Relaxed point defects in ScAgMg6S8 (Fm-3m)

Each is one defect in a periodic cell, named by the atoms that it adds and removes. Nearby atoms may have rearranged, and its site needn't be the most stable one. Unless it was free, the lattice is the bulk crystal's, which may come from another functional.

Sc in place of one Mg atom (Ag4Mg23S32Sc5, charge +1), loosely relaxed in r2SCAN:
64
Lattice="0 10.5082 0 -10.5082 0 0 0 0 10.5082" pbc="T T T"
S -0.002 2.559 0.008
S -5.256 2.686 0.004
S -7.822 5.241 0.002
S -0.003 7.948 0.006
S -0.001 0.015 2.551
S -7.899 2.628 2.625
Mg -5.259 2.626 2.618
S -2.616 2.631 2.624
Sc -0.002 2.622 2.618
S -5.256 5.239 2.566
Mg -7.851 5.281 2.625
Mg -2.659 5.28 2.623
S -7.894 7.883 2.624
Mg -5.254 7.879 2.619
S -2.615 7.883 2.624
Mg -0.001 7.878 2.619
Mg -7.854 10.486 2.613
Mg -2.66 10.482 2.612
S -5.255 0.011 2.68
S -0.002 5.23 2.691
S -7.817 0.007 5.236
Sc -5.254 0.003 5.249
S -2.689 0.008 5.234
S -5.256 2.569 5.231
S -0.002 2.697 5.227
S -7.951 5.249 5.24
S -2.561 5.245 5.24
S -0.002 7.819 5.233
S -5.256 7.956 5.239
Ag 0 10.5 5.246
Mg -7.854 2.631 5.275
Mg -2.661 2.63 5.278
Ag -5.256 5.274 5.266
Sc -0.001 5.277 5.273
Mg -7.877 7.882 5.257
Mg -2.635 7.881 5.255
S -5.257 0.004 7.805
S -0.002 5.239 7.816
S -0.002 0.013 7.938
S -7.893 2.627 7.879
Mg -5.254 2.625 7.872
S -2.616 2.628 7.879
Mg -0.001 2.627 7.873
S -5.257 5.246 7.949
Mg -7.879 5.259 7.876
Mg -2.634 5.26 7.874
S -7.886 7.882 7.879
Mg -5.255 7.88 7.873
S -2.622 7.883 7.878
Mg 0 7.879 7.874
Mg -7.877 10.503 7.871
Mg -2.635 10.505 7.869
S -7.951 0.003 10.502
S -2.56 0.003 10.504
Mg -7.852 2.62 10.479
Mg -2.658 2.621 10.48
S -2.693 5.245 10.506
Sc -5.256 5.254 10.507
Ag -0.004 5.266 10.502
S -5.258 7.81 10.506
Mg -7.878 7.878 10.5
Mg -2.637 7.878 10.5
Ag -5.256 10.491 10.484
Sc -0.001 10.488 10.481

One Mg vacancy (Ag8Mg47S64Sc8, charge -2), relaxed in r2SCAN:
127
Lattice="-10.5082 0 10.5082 0 10.5082 10.5082 -10.5082 10.5082 0" pbc="T T T"
Sc -0.004 0.046 0.045
Mg -2.564 2.63 0.068
S -10.517 10.382 2.549
Mg -2.564 0.068 2.63
Mg -5.24 2.627 2.628
S -2.746 2.627 2.627
Mg -2.566 5.186 2.624
Mg -7.878 5.264 2.626
S -5.266 5.272 2.559
S -7.871 7.876 2.624
Mg -5.259 7.88 2.626
Mg -7.958 10.577 2.627
Mg -2.565 2.624 5.186
Ag -5.256 5.247 5.246
Sc -0.005 5.208 5.207
Mg -13.138 7.891 5.248
Mg -7.894 7.889 5.245
Ag -10.512 10.605 5.156
Mg -7.958 13.134 5.184
Mg -7.878 2.626 5.264
S -5.266 2.559 5.273
Sc -10.515 5.27 5.269
S -7.951 5.257 5.256
S -2.574 5.259 5.259
S -10.518 7.826 5.264
S -5.263 7.944 5.261
Mg -2.624 7.874 5.25
S -13.208 10.5 5.261
S -7.818 10.501 5.261
S -10.517 13.212 5.381
S -10.517 5.264 7.825
S -15.77 10.501 7.819
S -5.263 10.502 7.818
S -10.516 15.798 7.818
S -7.87 2.624 7.876
Mg -5.258 2.627 7.88
Mg -13.137 5.248 7.891
Mg -7.895 5.246 7.889
S -5.263 5.261 7.943
Mg -2.624 5.251 7.873
S -13.143 7.88 7.88
Mg -10.513 7.881 7.881
S -7.881 7.883 7.88
Mg -5.258 7.882 7.88
S -2.646 7.881 7.881
Mg -0.003 7.881 7.881
Mg -13.138 10.513 7.871
S -10.518 10.499 7.935
Mg -7.895 10.517 7.873
Mg -2.623 10.512 7.889
S -13.154 13.136 7.886
S -7.871 13.137 7.885
Mg -5.259 13.136 7.882
Mg -10.512 13.162 7.876
Mg -7.898 15.758 7.873
S -10.516 2.551 10.38
S -13.208 5.261 10.5
S -7.818 5.262 10.5
Sc -5.261 5.25 10.512
S -15.77 7.819 10.501
S -5.262 7.819 10.501
Mg -13.137 7.872 10.513
S -10.517 7.936 10.499
Mg -7.895 7.873 10.516
Mg -2.623 7.89 10.511
S -18.451 10.502 10.501
Ag -15.771 10.515 10.515
S -13.078 10.504 10.504
Sc -10.515 10.492 10.491
S -7.951 10.506 10.505
Ag -5.255 10.517 10.516
S -2.573 10.503 10.503
Mg -13.154 13.137 10.496
S -10.514 13.068 10.507
Mg -7.878 13.137 10.497
S -15.766 13.202 10.489
S -5.266 13.203 10.491
S -13.204 15.766 10.505
Ag -10.512 15.766 10.504
S -7.825 15.765 10.505
Sc -5.258 15.758 10.511
Mg -7.898 18.397 10.511
S -10.515 18.452 10.472
Mg -7.957 2.628 10.576
Ag -10.514 5.159 10.604
Mg -7.958 5.185 13.133
S -13.154 7.888 13.134
S -7.87 7.885 13.137
Mg -5.259 7.882 13.135
Mg -13.154 10.497 13.136
S -10.515 10.507 13.068
Mg -7.878 10.498 13.137
S -18.281 13.135 13.134
Mg -15.789 13.135 13.134
S -13.149 13.135 13.134
Mg -10.518 13.135 13.135
S -7.882 13.136 13.134
S -15.766 15.78 13.068
Mg -13.154 15.774 13.134
S -13.154 18.385 13.135
Mg -10.512 18.395 13.108
S -10.516 5.38 13.211
Mg -10.512 7.876 13.162
S -15.765 10.49 13.201
S -5.265 10.49 13.203
S -10.514 15.764 13.202
S -10.515 7.819 15.798
Mg -7.898 7.872 15.758
Sc -15.769 10.513 15.757
S -13.204 10.506 15.764
Ag -10.513 10.505 15.765
S -7.825 10.504 15.766
Sc -5.259 10.511 15.759
S -15.765 13.069 15.779
Mg -13.154 13.134 15.773
S -10.514 13.202 15.763
S -18.452 15.768 15.768
Ag -15.77 15.756 15.755
S -13.077 15.767 15.766
S -15.77 18.451 15.77
Mg -7.898 10.511 18.397
S -13.154 13.136 18.382
Mg -10.511 13.109 18.394
S -18.378 18.389 18.389
Mg -15.765 18.389 18.39
S -10.515 10.473 18.451
S -15.77 15.77 18.451
